Relaxed structures from a DFT study of the reaction AsH2* + H* → AsH* + H2(g) (elimination from an adsorbed fragment; the group's H leaves with the other site's H, and its As atom bonds to that site) at the two atoms of one dimer (Si-AsH2 and Si-H) on otherwise H-covered Si(001)-2×1

They can include metastable forms and reference structures, such as a clean host or a free molecule. Learned potentials proposed many of the starting structures, and made any amorphous part.

A slab (AsH49Si112), relaxed in r2SCAN+rVV10 with the first 64 atoms held:
162
Lattice="15.3748 0 0 0 15.3748 0 0 0 25" pbc="T T F"
H 1.922 0.789 6
H 5.766 0.789 6
H 9.609 0.789 6
H 13.453 0.789 6
H 1.922 3.055 6
H 5.766 3.055 6
H 9.609 3.055 6
H 13.453 3.055 6
H 1.922 4.633 6
H 5.766 4.633 6
H 9.609 4.633 6
H 13.453 4.633 6
H 1.922 6.899 6
H 5.766 6.899 6
H 9.609 6.899 6
H 13.453 6.899 6
H 1.922 8.476 6
H 5.766 8.476 6
H 9.609 8.476 6
H 13.453 8.476 6
H 1.922 10.742 6
H 5.766 10.742 6
H 9.609 10.742 6
H 13.453 10.742 6
H 1.922 12.32 6
H 5.766 12.32 6
H 9.609 12.32 6
H 13.453 12.32 6
H 1.922 14.586 6
H 5.766 14.586 6
H 9.609 14.586 6
H 13.453 14.586 6
Si 1.922 1.922 6.968
Si 5.766 1.922 6.968
Si 9.609 1.922 6.968
Si 13.453 1.922 6.968
Si 1.922 5.766 6.968
Si 5.766 5.766 6.968
Si 9.609 5.766 6.968
Si 13.453 5.766 6.968
Si 1.922 9.609 6.968
Si 5.766 9.609 6.968
Si 9.609 9.609 6.968
Si 13.453 9.609 6.968
Si 1.922 13.453 6.968
Si 5.766 13.453 6.968
Si 9.609 13.453 6.968
Si 13.453 13.453 6.968
Si 0 1.922 8.327
Si 3.844 1.922 8.327
Si 7.687 1.922 8.327
Si 11.531 1.922 8.327
Si 0 5.766 8.327
Si 3.844 5.766 8.327
Si 7.687 5.766 8.327
Si 11.531 5.766 8.327
Si 0 9.609 8.327
Si 3.844 9.609 8.327
Si 7.687 9.609 8.327
Si 11.531 9.609 8.327
Si 0 13.453 8.327
Si 3.844 13.453 8.327
Si 7.687 13.453 8.327
Si 11.531 13.453 8.327
Si 3.876 0 9.684
Si 7.655 0 9.684
Si 11.564 0 9.684
Si 15.341 0 9.684
Si 3.876 3.844 9.684
Si 7.654 3.844 9.684
Si 11.564 3.843 9.684
Si 15.342 3.844 9.684
Si 3.876 7.687 9.684
Si 7.654 7.687 9.684
Si 11.565 7.687 9.684
Si 15.342 7.688 9.684
Si 3.876 11.531 9.684
Si 7.655 11.531 9.684
Si 11.565 11.532 9.683
Si 15.342 11.531 9.684
Si 1.922 0 10.958
Si 9.609 0 10.959
Si 1.922 3.844 10.959
Si 9.61 3.843 10.957
Si 1.922 7.687 10.959
Si 9.61 7.687 10.957
Si 1.922 11.531 10.959
Si 9.61 11.532 10.957
Si 5.765 0 11.126
Si 13.453 0 11.127
Si 5.765 3.843 11.125
Si 13.453 3.843 11.126
Si 5.765 7.687 11.125
Si 13.453 7.687 11.126
Si 5.765 11.531 11.125
Si 13.453 11.531 11.126
Si 1.922 1.922 12.274
Si 9.609 1.922 12.274
Si 1.922 5.766 12.275
Si 9.611 5.766 12.273
Si 1.923 9.609 12.275
Si 9.612 9.609 12.271
Si 1.922 13.453 12.274
Si 9.609 13.452 12.275
Si 5.765 1.922 12.527
Si 13.452 1.922 12.528
Si 5.763 5.766 12.526
Si 13.454 5.765 12.528
Si 5.763 9.609 12.526
Si 13.454 9.61 12.527
Si 5.765 13.452 12.527
Si 13.452 13.452 12.528
Si 0.109 1.922 13.768
Si 3.734 1.922 13.768
Si 7.795 1.923 13.767
Si 11.421 1.922 13.769
Si 0.109 5.765 13.768
Si 3.734 5.766 13.77
Si 7.795 5.769 13.761
Si 11.423 5.765 13.768
Si 0.11 9.609 13.767
Si 3.735 9.608 13.771
Si 7.797 9.606 13.759
Si 11.423 9.609 13.768
Si 0.109 13.452 13.768
Si 3.734 13.452 13.768
Si 7.796 13.452 13.767
Si 11.421 13.452 13.769
Si 0.718 0 14.986
Si 3.126 0 14.987
Si 8.403 0 14.987
Si 10.812 0 14.988
Si 0.718 3.844 14.988
Si 3.126 3.844 14.988
Si 8.402 3.847 14.984
Si 10.81 3.845 14.988
Si 0.717 7.687 14.987
Si 3.125 7.687 14.992
Si 8.401 7.689 14.987
Si 10.809 7.687 14.984
Si 0.718 11.53 14.987
Si 3.127 11.531 14.988
Si 8.402 11.527 14.984
Si 10.811 11.529 14.987
H 0.182 -0.001 16.38
H 3.662 0 16.38
H 7.868 0 16.381
H 11.347 0 16.382
H 0.182 3.843 16.382
H 3.662 3.843 16.382
H 7.865 3.844 16.378
H 11.344 3.846 16.382
H 0.179 7.686 16.38
H 3.654 7.687 16.387
H 11.331 7.687 16.383
H 0.182 11.53 16.381
H 3.662 11.532 16.382
H 7.865 11.525 16.378
H 11.345 11.528 16.382
As 7.37 7.699 17.134
H 8.21 6.53 17.621
H 8.362 8.709 17.689

A slab (AsH47Si112), relaxed in r2SCAN+rVV10 with the first 64 atoms held:
160
Lattice="15.3748 0 0 0 15.3748 0 0 0 25" pbc="T T F"
H 1.922 0.789 6
H 5.766 0.789 6
H 9.609 0.789 6
H 13.453 0.789 6
H 1.922 3.055 6
H 5.766 3.055 6
H 9.609 3.055 6
H 13.453 3.055 6
H 1.922 4.633 6
H 5.766 4.633 6
H 9.609 4.633 6
H 13.453 4.633 6
H 1.922 6.899 6
H 5.766 6.899 6
H 9.609 6.899 6
H 13.453 6.899 6
H 1.922 8.476 6
H 5.766 8.476 6
H 9.609 8.476 6
H 13.453 8.476 6
H 1.922 10.742 6
H 5.766 10.742 6
H 9.609 10.742 6
H 13.453 10.742 6
H 1.922 12.32 6
H 5.766 12.32 6
H 9.609 12.32 6
H 13.453 12.32 6
H 1.922 14.586 6
H 5.766 14.586 6
H 9.609 14.586 6
H 13.453 14.586 6
Si 1.922 1.922 6.968
Si 5.766 1.922 6.968
Si 9.609 1.922 6.968
Si 13.453 1.922 6.968
Si 1.922 5.766 6.968
Si 5.766 5.766 6.968
Si 9.609 5.766 6.968
Si 13.453 5.766 6.968
Si 1.922 9.609 6.968
Si 5.766 9.609 6.968
Si 9.609 9.609 6.968
Si 13.453 9.609 6.968
Si 1.922 13.453 6.968
Si 5.766 13.453 6.968
Si 9.609 13.453 6.968
Si 13.453 13.453 6.968
Si 0 1.922 8.327
Si 3.844 1.922 8.327
Si 7.687 1.922 8.327
Si 11.531 1.922 8.327
Si 0 5.766 8.327
Si 3.844 5.766 8.327
Si 7.687 5.766 8.327
Si 11.531 5.766 8.327
Si 0 9.609 8.327
Si 3.844 9.609 8.327
Si 7.687 9.609 8.327
Si 11.531 9.609 8.327
Si 0 13.453 8.327
Si 3.844 13.453 8.327
Si 7.687 13.453 8.327
Si 11.531 13.453 8.327
Si 3.877 0 9.684
Si 7.655 0 9.684
Si 11.563 0 9.684
Si 15.342 0 9.684
Si 3.875 3.843 9.683
Si 7.651 3.841 9.678
Si 11.567 3.841 9.678
Si 15.343 3.843 9.683
Si 3.879 7.687 9.688
Si 7.663 7.687 9.692
Si 11.556 7.687 9.692
Si 15.339 7.687 9.688
Si 3.875 11.532 9.683
Si 7.651 11.533 9.678
Si 11.567 11.533 9.678
Si 15.343 11.532 9.683
Si 9.609 3.835 10.94
Si 9.609 11.539 10.94
Si 1.922 0 10.958
Si 9.609 0 10.96
Si 1.922 3.844 10.958
Si 1.922 7.687 10.959
Si 9.609 7.686 10.988
Si 1.922 11.531 10.959
Si 5.766 0 11.126
Si 13.453 0 11.126
Si 5.764 3.842 11.122
Si 13.454 3.842 11.122
Si 5.771 7.687 11.133
Si 13.447 7.687 11.132
Si 5.764 11.534 11.122
Si 13.454 11.534 11.122
Si 1.922 1.922 12.274
Si 9.609 1.925 12.269
Si 9.609 5.738 12.278
Si 1.922 5.765 12.275
Si 1.922 9.609 12.274
Si 9.609 9.635 12.279
Si 9.609 13.45 12.269
Si 1.922 13.453 12.274
Si 5.765 1.922 12.527
Si 13.454 1.922 12.527
Si 5.763 5.758 12.53
Si 13.456 5.758 12.53
Si 5.761 9.617 12.529
Si 13.457 9.617 12.529
Si 5.764 13.453 12.527
Si 13.454 13.453 12.527
Si 0.109 1.922 13.768
Si 3.734 1.922 13.768
Si 7.798 1.92 13.764
Si 11.42 1.92 13.764
Si 7.793 5.721 13.771
Si 11.425 5.721 13.771
Si 0.111 5.764 13.77
Si 3.733 5.764 13.77
Si 0.111 9.61 13.77
Si 3.732 9.61 13.77
Si 7.791 9.658 13.769
Si 11.427 9.658 13.769
Si 0.11 13.453 13.768
Si 3.734 13.453 13.768
Si 7.797 13.457 13.763
Si 11.421 13.457 13.763
Si 10.787 7.689 14.85
Si 8.432 7.689 14.85
Si 0.718 0 14.987
Si 3.126 0 14.987
Si 8.406 0.001 14.982
Si 10.813 0.001 14.982
Si 0.718 3.842 14.989
Si 3.126 3.843 14.99
Si 8.406 3.82 15.012
Si 10.813 3.82 15.012
Si 0.718 7.687 14.989
Si 3.126 7.687 14.989
Si 0.718 11.532 14.989
Si 3.126 11.532 14.989
Si 8.406 11.557 15.011
Si 10.812 11.556 15.011
H 0.182 0 16.381
H 3.661 0.001 16.381
H 7.869 -0.001 16.375
H 11.35 0 16.375
H 0.181 3.842 16.383
H 3.662 3.842 16.383
H 7.863 3.815 16.403
H 11.356 3.816 16.402
H 0.183 7.687 16.382
H 3.661 7.688 16.382
H 0.182 11.532 16.383
H 3.663 11.533 16.382
H 7.864 11.559 16.402
H 11.354 11.559 16.403
As 9.61 7.593 16.947
H 9.609 9.115 17.05
